Relaxed surfaces of Fe13Ga3 (Amm2)

Miller indices refer to the conventional cell with roughly a = 8.2 Å, b = 5.7 Å, c = 8.2 Å. A slab's termination, or an adsorbate's site, needn't be the most stable one. Unless it was free, the lattice is the bulk crystal's, which may come from another functional.

A (100) slab (13 Fe and 3 Ga atoms, net moment 32.5 μB), relaxed in RPBE with the first 8 atoms held:
16
Lattice="5.0832 0 0 -1.8256 4.7441 0 0 0 20.3532" pbc="T T F"
Fe 1.725 2.306 9.148
Fe -0.809 2.408 9.148
Fe 0.72 4.635 9.148
Fe -1.812 4.735 9.148
Fe 0.859 1.142 11.196
Ga 3.418 1.144 11.179
Fe -0.072 3.54 11.225
Fe 2.5 3.532 11.196
Ga 3.425 1.139 6.912
Fe -0.039 3.517 7.124
Fe 0.882 1.151 7.197
Fe 2.5 3.507 7.197
Fe 2.35 0.102 13.209
Fe 4.949 0.092 13.208
Fe 4.006 2.514 13.209
Ga 1.448 2.496 13.54

A (100) slab with O added as an adsorbate (13 Fe, 3 Ga and 1 O atoms, net moment 32 μB), relaxed in RPBE with the first 8 atoms held:
17
Lattice="5.0832 0 0 -1.8256 4.7441 0 0 0 20.3532" pbc="T T F"
Ga 1.448 2.496 5.563
Fe 2.35 0.102 5.894
Fe 4.949 0.092 5.895
Fe 4.006 2.514 5.894
Fe 0.859 1.142 7.907
Ga 3.418 1.144 7.924
Fe -0.072 3.54 7.878
Fe 2.5 3.532 7.907
Fe 1.734 2.3 9.941
Fe -0.807 2.394 9.954
Fe 0.734 4.638 9.954
Fe -1.796 4.724 9.984
Ga 3.456 1.117 11.955
Fe 0.874 1.186 12.023
Fe 2.465 3.503 12.023
Fe -0.13 3.58 11.981
O 1.106 2.732 13.11

A (100) slab with O added as an adsorbate (13 Fe, 3 Ga and 1 O atoms, net moment 32.3 μB), relaxed in RPBE with the first 8 atoms held:
17
Lattice="5.0832 0 0 -1.8256 4.7441 0 0 0 20.3532" pbc="T T F"
Ga 3.425 1.139 5.662
Fe 0.882 1.151 5.947
Fe -0.039 3.517 5.874
Fe 2.5 3.507 5.947
Fe 1.725 2.306 7.898
Fe -0.809 2.408 7.898
Fe 0.72 4.635 7.898
Fe -1.812 4.735 7.898
Ga 3.396 1.159 9.875
Fe 0.848 1.142 9.963
Fe -0.069 3.538 10.02
Fe 2.497 3.543 9.963
Fe 5.07 0.009 12.005
Fe 2.448 0.09 12.065
Fe 4.053 2.428 12.065
Ga 1.459 2.489 12.061
O 3.8 0.881 13.144

A (100) slab with O added as an adsorbate (13 Fe, 3 Ga and 1 O atoms, net moment 32.6 μB), relaxed in RPBE with the first 8 atoms held:
17
Lattice="5.0832 0 0 -1.8256 4.7441 0 0 0 20.3532" pbc="T T F"
Ga 3.425 1.139 5.662
Fe 0.882 1.151 5.947
Fe -0.039 3.517 5.874
Fe 2.5 3.507 5.947
Fe 1.725 2.306 7.898
Fe -0.809 2.408 7.898
Fe 0.72 4.635 7.898
Fe -1.812 4.735 7.898
Ga 3.382 1.168 9.946
Fe 0.828 1.146 9.954
Fe -0.064 3.534 9.988
Fe 2.486 3.56 9.954
Fe 4.893 0.13 11.969
Fe 2.41 0.053 12.101
Ga 1.545 2.43 12.057
Fe 4.074 2.476 12.101
O -0.812 4.048 13.151

A (100) slab (13 Fe and 3 Ga atoms, net moment 32.5 μB), relaxed in RPBE with the first 8 atoms held:
16
Lattice="5.0832 0 0 -1.8256 4.7441 0 0 0 20.3532" pbc="T T F"
Ga 1.448 2.496 5.563
Fe 2.35 0.102 5.894
Fe 4.949 0.092 5.895
Fe 4.006 2.514 5.894
Fe 0.859 1.142 7.907
Ga 3.418 1.144 7.924
Fe -0.072 3.54 7.878
Fe 2.5 3.532 7.907
Fe 1.715 2.313 9.932
Fe -1.794 4.723 9.939
Fe -0.825 2.373 10.002
Fe 0.747 4.661 10.002
Fe 0.899 1.145 11.897
Fe 2.512 3.494 11.897
Fe -0.025 3.507 12.003
Ga 3.442 1.127 12.249

A (100) slab with CO added as an adsorbate (1 C, 13 Fe, 3 Ga and 1 O atoms, net moment 31.3 μB), relaxed in RPBE with the first 8 atoms held:
18
Lattice="5.0832 0 0 -1.8256 4.7441 0 0 0 20.3532" pbc="T T F"
Ga 3.425 1.139 5.662
Fe 0.882 1.151 5.947
Fe -0.039 3.517 5.874
Fe 2.5 3.507 5.947
Fe 1.725 2.306 7.898
Fe -0.809 2.408 7.898
Fe 0.72 4.635 7.898
Fe -1.812 4.735 7.898
Ga 3.391 1.162 9.876
Fe 0.843 1.17 9.973
Fe 2.468 3.538 9.971
Fe -0.086 3.55 10.003
Fe 2.362 0.137 12.002
Fe 4.893 0.125 11.967
Fe 3.98 2.485 12.01
Ga 1.397 2.535 12.145
C 3.644 1.002 13.344
O 3.601 1.004 14.54

A (100) slab with CO added as an adsorbate (1 C, 13 Fe, 3 Ga and 1 O atoms, net moment 31.2 μB), relaxed in RPBE with the first 8 atoms held:
18
Lattice="5.0832 0 0 -1.8256 4.7441 0 0 0 20.3532" pbc="T T F"
Ga 1.448 2.496 5.563
Fe 2.35 0.102 5.894
Fe 4.949 0.092 5.895
Fe 4.006 2.514 5.894
Fe 0.859 1.142 7.907
Ga 3.418 1.144 7.924
Fe -0.072 3.54 7.878
Fe 2.5 3.532 7.907
Fe 1.733 2.3 9.965
Fe -0.812 2.377 9.96
Fe 0.747 4.648 9.959
Fe -1.796 4.724 9.973
Fe 0.907 1.135 11.999
Fe -0.015 3.501 11.953
Fe 2.524 3.489 11.999
Ga 3.451 1.12 12.091
C -0.055 3.528 13.749
O -0.082 3.545 14.917

A (100) slab (13 Fe and 3 Ga atoms, net moment 32.4 μB), relaxed in RPBE with the first 8 atoms held:
16
Lattice="5.0832 0 0 -1.8256 4.7441 0 0 0 20.3532" pbc="T T F"
Ga 3.425 1.139 5.662
Fe 0.882 1.151 5.947
Fe -0.039 3.517 5.874
Fe 2.5 3.507 5.947
Fe 1.725 2.306 7.898
Fe -0.809 2.408 7.898
Fe 0.72 4.635 7.898
Fe -1.812 4.735 7.898
Ga 3.411 1.149 9.849
Fe 0.854 1.175 10.023
Fe -0.08 3.546 9.975
Fe 2.468 3.525 10.023
Fe 2.34 0.154 11.924
Fe 3.955 2.505 11.924
Fe 4.921 0.111 12
Ga 1.395 2.533 12.33

A (100) slab (26 Fe and 6 Ga atoms, net moment 63.7 μB), relaxed in RPBE with the first 16 atoms held:
32
Lattice="5.0832 0 0 -1.8256 4.7441 0 0 0 28.6242" pbc="T T F"
Ga 3.429 1.136 5.609
Fe -0.028 3.509 5.85
Fe 0.887 1.14 5.96
Fe 2.512 3.507 5.96
Fe 1.719 2.31 7.923
Fe -0.82 2.376 7.856
Fe -1.794 4.722 7.926
Fe 0.746 4.656 7.856
Fe 0.859 1.142 9.946
Ga 3.418 1.144 9.929
Fe 2.5 3.532 9.946
Fe -0.072 3.54 9.975
Fe 2.31 0.138 12.033
Fe 4.92 0.112 12.033
Ga 1.389 2.537 12.033
Fe 3.959 2.539 12.033
Fe 0.856 1.146 14.131
Ga 3.415 1.145 14.127
Fe -0.076 3.543 14.084
Fe 2.495 3.533 14.131
Fe -0.809 2.413 16.146
Fe 0.715 4.632 16.146
Fe 1.719 2.31 16.179
Fe -1.813 4.736 16.182
Ga 3.421 1.141 18.117
Fe -0.065 3.535 18.229
Fe 0.865 1.163 18.28
Fe 2.483 3.519 18.28
Fe 2.376 0.119 20.196
Fe 4 2.483 20.196
Fe 4.958 0.086 20.265
Ga 1.439 2.502 20.596

A (100) slab with H added as an adsorbate (78 Fe, 18 Ga and 1 H atoms, net moment 191.1 μB), relaxed in RPBE with the first 48 atoms held:
97
Lattice="-6.9088 4.7441 0 -1.4321 -9.4882 0 0 0 28.6242" pbc="T T F"
Ga -4.912 -3.608 5.609
Ga -6.738 1.136 5.609
Ga -1.654 1.136 5.609
Fe -1.46 -5.979 5.85
Fe -3.285 -1.235 5.85
Fe -5.111 3.509 5.85
Fe -4.003 -5.981 5.96
Fe -7.454 -3.604 5.96
Fe -2.371 -3.604 5.96
Fe -5.829 -1.237 5.96
Fe -0.745 -1.237 5.96
Fe -4.196 1.14 5.96
Fe -2.252 -7.113 7.856
Fe -5.769 -4.832 7.856
Fe -3.226 -4.766 7.926
Fe -6.622 -2.434 7.923
Fe -4.078 -2.369 7.856
Fe -1.539 -2.434 7.923
Fe -7.595 -0.088 7.856
Fe -2.511 -0.088 7.856
Fe -5.051 -0.022 7.926
Fe -3.364 2.31 7.923
Fe -5.903 2.376 7.856
Fe -6.877 4.722 7.926
Fe -4.015 -5.956 9.946
Fe -7.482 -3.602 9.946
Ga -4.923 -3.6 9.929
Fe -2.399 -3.602 9.946
Fe -5.84 -1.212 9.946
Fe -0.757 -1.212 9.946
Ga -6.749 1.144 9.929
Fe -4.224 1.142 9.946
Ga -1.665 1.144 9.929
Fe -1.504 -5.948 9.975
Fe -3.33 -1.204 9.975
Fe -5.156 3.54 9.975
Fe -2.557 -6.949 12.033
Fe -6.031 -4.606 12.033
Fe -3.42 -4.632 12.033
Fe -0.948 -4.606 12.033
Ga -6.952 -2.207 12.033
Fe -4.382 -2.205 12.033
Ga -1.869 -2.207 12.033
Fe -5.246 0.112 12.033
Fe -2.773 0.138 12.033
Fe -0.163 0.112 12.033
Fe -6.208 2.539 12.033
Ga -3.694 2.537 12.033
Fe -4.025 -5.952 14.132
Fe -1.512 -5.943 14.085
Fe -7.49 -3.596 14.132
Ga -4.93 -3.595 14.127
Fe -2.406 -3.594 14.132
Fe -5.849 -1.206 14.132
Fe -3.338 -1.198 14.085
Fe -0.766 -1.207 14.131
Fe -4.232 1.149 14.131
Ga -1.674 1.147 14.131
Ga -6.755 1.151 14.131
Fe -5.164 3.545 14.085
Fe -2.247 -7.07 16.148
Fe -5.811 -4.853 16.148
Fe -4.073 -2.322 16.148
Fe -7.632 -0.108 16.148
Fe -3.254 -4.747 16.177
Fe -6.63 -2.429 16.179
Fe -1.543 -2.43 16.178
Fe -2.555 -0.116 16.156
Fe -5.08 -0.001 16.185
Fe -3.369 2.313 16.178
Fe -5.893 2.426 16.156
Fe -6.907 4.741 16.185
Ga -4.936 -3.592 18.118
Ga -1.679 1.141 18.121
Ga -6.751 1.157 18.121
Fe -1.507 -5.946 18.226
Fe -4.036 -5.962 18.269
Fe -6.582 -5.924 18.255
Fe -7.493 -3.575 18.272
Fe -2.4 -3.581 18.269
Fe -5.87 -1.211 18.272
Fe -3.35 -1.218 18.255
Fe -0.789 -1.22 18.281
Fe -4.228 1.175 18.281
Fe -2.543 -6.993 20.18
Fe -0.902 -4.603 20.18
Fe -2.734 0.113 20.208
Fe -6.171 2.511 20.208
Fe -1.563 -9.391 20.255
Fe -5.948 -4.565 20.26
Fe -3.401 -4.646 20.272
Fe -4.391 -2.298 20.26
Fe -5.22 0.087 20.255
Ga -6.961 -2.201 20.544
Ga -5.086 -6.968 20.586
Ga -1.839 -2.239 20.586
H -4.639 -3.796 21.236

A (100) slab with H added as an adsorbate (78 Fe, 18 Ga and 1 H atoms, net moment 191 μB), relaxed in RPBE with the first 48 atoms held:
97
Lattice="-6.9088 4.7441 0 -1.4321 -9.4882 0 0 0 28.6242" pbc="T T F"
Ga -6.912 -2.234 5.527
Ga -1.829 -2.234 5.527
Ga -3.655 2.51 5.527
Fe -2.527 -6.995 5.915
Fe -5.977 -4.617 5.915
Fe -3.395 -4.65 5.86
Fe -0.894 -4.617 5.915
Fe -4.353 -2.251 5.915
Fe -5.22 0.094 5.86
Fe -2.72 0.127 5.915
Fe -0.137 0.094 5.86
Fe -6.179 2.493 5.915
Fe -4.036 -5.969 7.847
Fe -7.478 -3.578 7.847
Fe -2.394 -3.578 7.847
Fe -5.861 -1.224 7.847
Fe -0.778 -1.224 7.847
Fe -4.22 1.166 7.847
Fe -1.501 -5.95 7.883
Fe -3.327 -1.206 7.883
Fe -5.153 3.538 7.883
Ga -4.922 -3.601 7.988
Ga -6.747 1.143 7.988
Ga -1.664 1.143 7.988
Fe -2.241 -7.08 9.956
Fe -5.796 -4.854 9.956
Fe -3.244 -4.753 9.956
Fe -6.616 -2.438 9.956
Fe -1.533 -2.438 9.956
Fe -4.067 -2.336 9.956
Fe -7.621 -0.109 9.956
Fe -2.538 -0.109 9.956
Fe -5.07 -0.009 9.956
Fe -3.359 2.306 9.956
Fe -5.893 2.408 9.956
Fe -6.895 4.735 9.956
Fe -4.015 -5.956 12.004
Fe -1.504 -5.948 12.033
Fe -7.482 -3.602 12.004
Ga -4.923 -3.6 11.987
Fe -2.399 -3.602 12.004
Fe -5.84 -1.212 12.004
Fe -3.33 -1.204 12.033
Fe -0.757 -1.212 12.004
Ga -6.749 1.144 11.987
Fe -4.224 1.142 12.004
Ga -1.665 1.144 11.987
Fe -5.156 3.54 12.033
Fe -1.587 -9.379 14.088
Fe -2.553 -6.956 14.103
Fe -6.023 -4.608 14.103
Fe -3.416 -4.638 14.088
Fe -0.939 -4.608 14.105
Ga -6.949 -2.21 14.081
Fe -4.377 -2.215 14.102
Ga -1.866 -2.209 14.08
Fe -5.24 0.108 14.087
Fe -2.763 0.137 14.102
Fe -6.203 2.531 14.105
Ga -3.691 2.535 14.081
Ga -3.096 -8.342 16.222
Fe -4.022 -5.96 16.162
Fe -6.588 -5.946 16.162
Fe -1.506 -5.948 16.162
Fe -7.481 -3.595 16.162
Ga -4.925 -3.603 16.222
Fe -2.399 -3.6 16.155
Fe -5.845 -1.215 16.158
Fe -3.332 -1.203 16.155
Fe -0.759 -1.212 16.155
Ga -6.75 1.145 16.227
Fe -4.223 1.148 16.158
Fe -8.316 -4.755 18.191
Fe -3.238 -4.763 18.191
Fe -6.62 -2.422 18.213
Fe -1.542 -2.432 18.194
Fe -5.063 -0.014 18.181
Fe -3.375 2.304 18.213
Fe -2.259 -7.102 18.271
Fe -5.781 -4.829 18.271
Fe -4.081 -2.363 18.259
Fe -7.607 -0.092 18.267
Fe -2.518 -0.087 18.259
Fe -5.903 2.388 18.267
Fe -4.035 -5.974 20.168
Fe -7.472 -3.577 20.168
Fe -2.398 -3.586 20.156
Fe -5.84 -1.193 20.205
Fe -3.301 -1.224 20.246
Fe -0.772 -1.218 20.156
Fe -4.242 1.134 20.205
Fe -1.476 -5.968 20.266
Fe -5.126 3.521 20.267
Ga -4.932 -3.583 20.495
Ga -1.685 1.146 20.495
Ga -6.794 1.175 20.455
H -4.547 -0.369 21.167

A (100) slab with H added as an adsorbate (78 Fe, 18 Ga and 1 H atoms, net moment 191.4 μB), relaxed in RPBE with the first 48 atoms held:
97
Lattice="-6.9088 4.7441 0 -1.4321 -9.4882 0 0 0 28.6242" pbc="T T F"
Ga -4.912 -3.608 5.609
Ga -6.738 1.136 5.609
Ga -1.654 1.136 5.609
Fe -1.46 -5.979 5.85
Fe -3.285 -1.235 5.85
Fe -5.111 3.509 5.85
Fe -4.003 -5.981 5.96
Fe -7.454 -3.604 5.96
Fe -2.371 -3.604 5.96
Fe -5.829 -1.237 5.96
Fe -0.745 -1.237 5.96
Fe -4.196 1.14 5.96
Fe -2.252 -7.113 7.856
Fe -5.769 -4.832 7.856
Fe -3.226 -4.766 7.926
Fe -6.622 -2.434 7.923
Fe -4.078 -2.369 7.856
Fe -1.539 -2.434 7.923
Fe -7.595 -0.088 7.856
Fe -2.511 -0.088 7.856
Fe -5.051 -0.022 7.926
Fe -3.364 2.31 7.923
Fe -5.903 2.376 7.856
Fe -6.877 4.722 7.926
Fe -4.015 -5.956 9.946
Fe -7.482 -3.602 9.946
Ga -4.923 -3.6 9.929
Fe -2.399 -3.602 9.946
Fe -5.84 -1.212 9.946
Fe -0.757 -1.212 9.946
Ga -6.749 1.144 9.929
Fe -4.224 1.142 9.946
Ga -1.665 1.144 9.929
Fe -1.504 -5.948 9.975
Fe -3.33 -1.204 9.975
Fe -5.156 3.54 9.975
Fe -2.557 -6.949 12.033
Fe -6.031 -4.606 12.033
Fe -3.42 -4.632 12.033
Fe -0.948 -4.606 12.033
Ga -6.952 -2.207 12.033
Fe -4.382 -2.205 12.033
Ga -1.869 -2.207 12.033
Fe -5.246 0.112 12.033
Fe -2.773 0.138 12.033
Fe -0.163 0.112 12.033
Fe -6.208 2.539 12.033
Ga -3.694 2.537 12.033
Fe -4.019 -5.957 14.131
Fe -1.505 -5.946 14.089
Fe -7.484 -3.597 14.132
Ga -4.925 -3.601 14.127
Fe -2.4 -3.599 14.13
Fe -5.844 -1.212 14.13
Fe -3.332 -1.204 14.089
Fe -0.762 -1.211 14.132
Ga -6.749 1.145 14.127
Fe -4.225 1.146 14.131
Ga -1.667 1.144 14.127
Fe -5.157 3.541 14.086
Fe -5.793 -4.856 16.148
Fe -5.89 2.406 16.148
Fe -2.238 -7.081 16.151
Fe -3.239 -4.76 16.186
Fe -6.617 -2.437 16.18
Fe -1.534 -2.438 16.18
Fe -4.066 -2.344 16.152
Fe -7.614 -0.108 16.152
Fe -2.536 -0.112 16.151
Fe -5.061 -0.012 16.186
Fe -3.357 2.305 16.18
Fe -6.891 4.732 16.186
Ga -1.645 1.129 18.143
Fe -1.468 -5.963 18.226
Ga -4.915 -3.629 18.156
Fe -3.303 -1.232 18.226
Ga -6.719 1.147 18.156
Fe -5.127 3.521 18.22
Fe -4.01 -5.982 18.271
Fe -7.461 -3.588 18.269
Fe -2.374 -3.6 18.266
Fe -5.834 -1.235 18.266
Fe -0.763 -1.237 18.269
Fe -4.198 1.147 18.271
Fe -2.384 -7.037 20.211
Fe -0.79 -4.697 20.215
Fe -4.241 -2.32 20.215
Fe -2.63 0.008 20.211
Fe -5.894 -4.756 20.268
Fe -3.304 -4.713 20.253
Fe -5.129 0.032 20.253
Fe -0.053 0.037 20.266
Fe -6.019 2.465 20.268
Ga -6.778 -2.315 20.593
Ga -1.706 -2.331 20.593
Ga -3.476 2.387 20.576
H -5.758 3.954 21.263

A (100) slab (78 Fe and 18 Ga atoms, net moment 191.6 μB), relaxed in RPBE with the first 48 atoms held:
96
Lattice="-6.9088 4.7441 0 -1.4321 -9.4882 0 0 0 28.6242" pbc="T T F"
Ga -4.912 -3.608 5.609
Ga -6.738 1.136 5.609
Ga -1.654 1.136 5.609
Fe -1.46 -5.979 5.85
Fe -3.285 -1.235 5.85
Fe -5.111 3.509 5.85
Fe -4.003 -5.981 5.96
Fe -7.454 -3.604 5.96
Fe -2.371 -3.604 5.96
Fe -5.829 -1.237 5.96
Fe -0.745 -1.237 5.96
Fe -4.196 1.14 5.96
Fe -2.252 -7.113 7.856
Fe -5.769 -4.832 7.856
Fe -3.226 -4.766 7.926
Fe -6.622 -2.434 7.923
Fe -4.078 -2.369 7.856
Fe -1.539 -2.434 7.923
Fe -7.595 -0.088 7.856
Fe -2.511 -0.088 7.856
Fe -5.051 -0.022 7.926
Fe -3.364 2.31 7.923
Fe -5.903 2.376 7.856
Fe -6.877 4.722 7.926
Fe -4.015 -5.956 9.946
Fe -7.482 -3.602 9.946
Ga -4.923 -3.6 9.929
Fe -2.399 -3.602 9.946
Fe -5.84 -1.212 9.946
Fe -0.757 -1.212 9.946
Ga -6.749 1.144 9.929
Fe -4.224 1.142 9.946
Ga -1.665 1.144 9.929
Fe -1.504 -5.948 9.975
Fe -3.33 -1.204 9.975
Fe -5.156 3.54 9.975
Fe -2.557 -6.949 12.033
Fe -6.031 -4.606 12.033
Fe -3.42 -4.632 12.033
Fe -0.948 -4.606 12.033
Ga -6.952 -2.207 12.033
Fe -4.382 -2.205 12.033
Ga -1.869 -2.207 12.033
Fe -5.246 0.112 12.033
Fe -2.773 0.138 12.033
Fe -0.163 0.112 12.033
Fe -6.208 2.539 12.033
Ga -3.694 2.537 12.033
Fe -4.025 -5.953 14.133
Fe -1.512 -5.943 14.086
Fe -7.488 -3.594 14.134
Ga -4.929 -3.597 14.128
Fe -2.405 -3.594 14.133
Fe -5.85 -1.209 14.134
Fe -3.337 -1.199 14.086
Fe -0.767 -1.209 14.134
Ga -6.754 1.148 14.128
Fe -4.231 1.149 14.134
Ga -1.671 1.147 14.128
Fe -5.162 3.545 14.086
Fe -2.247 -7.069 16.147
Fe -5.807 -4.852 16.148
Fe -4.073 -2.326 16.148
Fe -7.634 -0.108 16.147
Fe -2.55 -0.108 16.148
Fe -5.898 2.419 16.148
Fe -3.253 -4.748 16.185
Fe -6.629 -2.429 16.185
Fe -1.545 -2.43 16.183
Fe -5.078 -0.004 16.186
Fe -3.371 2.314 16.183
Fe -6.903 4.741 16.186
Ga -4.926 -3.598 18.12
Ga -6.751 1.146 18.117
Ga -1.669 1.145 18.117
Fe -6.585 -5.949 18.234
Fe -1.503 -5.949 18.233
Fe -3.328 -1.206 18.234
Fe -4.036 -5.965 18.283
Fe -7.482 -3.579 18.286
Fe -2.397 -3.579 18.283
Fe -5.862 -1.22 18.286
Fe -0.779 -1.221 18.285
Fe -4.223 1.165 18.285
Fe -2.511 -7.012 20.2
Fe -5.959 -4.627 20.201
Fe -0.873 -4.626 20.2
Fe -4.337 -2.265 20.201
Fe -2.7 0.113 20.203
Fe -6.159 2.48 20.203
Fe -3.373 -4.665 20.274
Fe -5.201 0.081 20.28
Fe -0.118 0.081 20.28
Ga -6.896 -2.246 20.608
Ga -1.812 -2.247 20.604
Ga -3.637 2.498 20.604

A (100) slab with N added as an adsorbate (13 Fe, 3 Ga and 1 N atoms, net moment 30.1 μB), relaxed in RPBE with the first 8 atoms held:
17
Lattice="5.0832 0 0 -1.8256 4.7441 0 0 0 20.3532" pbc="T T F"
Ga 3.425 1.139 5.662
Fe 0.882 1.151 5.947
Fe -0.039 3.517 5.874
Fe 2.5 3.507 5.947
Fe 1.725 2.306 7.898
Fe -0.809 2.408 7.898
Fe 0.72 4.635 7.898
Fe -1.812 4.735 7.898
Ga 3.38 1.169 9.86
Fe 0.839 1.137 9.98
Fe -0.053 3.527 10.007
Fe 2.497 3.553 9.98
Fe 2.523 0.082 12.036
Fe 4.087 2.36 12.036
Fe -1.784 4.716 12.006
Ga 1.498 2.462 12.079
N 3.893 0.818 12.964

A (100) slab with N added as an adsorbate (13 Fe, 3 Ga and 1 N atoms, net moment 30.4 μB), relaxed in RPBE with the first 8 atoms held:
17
Lattice="5.0832 0 0 -1.8256 4.7441 0 0 0 20.3532" pbc="T T F"
Ga 1.448 2.496 5.563
Fe 2.35 0.102 5.894
Fe 4.949 0.092 5.895
Fe 4.006 2.514 5.894
Fe 0.859 1.142 7.907
Ga 3.418 1.144 7.924
Fe -0.072 3.54 7.878
Fe 2.5 3.532 7.907
Fe 1.726 2.305 9.935
Fe -0.817 2.399 9.968
Fe 0.725 4.644 9.968
Fe -1.813 4.735 9.975
Ga 3.463 1.113 11.987
Fe 0.885 1.219 12.016
Fe 2.438 3.48 12.016
Fe -0.134 3.583 11.983
N 1.086 2.745 12.97

A (100) slab with N added as an adsorbate (13 Fe, 3 Ga and 1 N atoms, net moment 30.5 μB), relaxed in RPBE with the first 8 atoms held:
17
Lattice="5.0832 0 0 -1.8256 4.7441 0 0 0 20.3532" pbc="T T F"
Ga 3.425 1.139 5.662
Fe 0.882 1.151 5.947
Fe -0.039 3.517 5.874
Fe 2.5 3.507 5.947
Fe 1.725 2.306 7.898
Fe -0.809 2.408 7.898
Fe 0.72 4.635 7.898
Fe -1.812 4.735 7.898
Ga 3.356 1.186 9.932
Fe 0.809 1.145 9.964
Fe -0.067 3.537 9.975
Fe 2.479 3.578 9.964
Fe 4.883 0.137 11.968
Fe 2.362 0.059 12.064
Ga 1.533 2.438 12.077
Fe 4.051 2.518 12.064
N -0.829 4.06 12.989
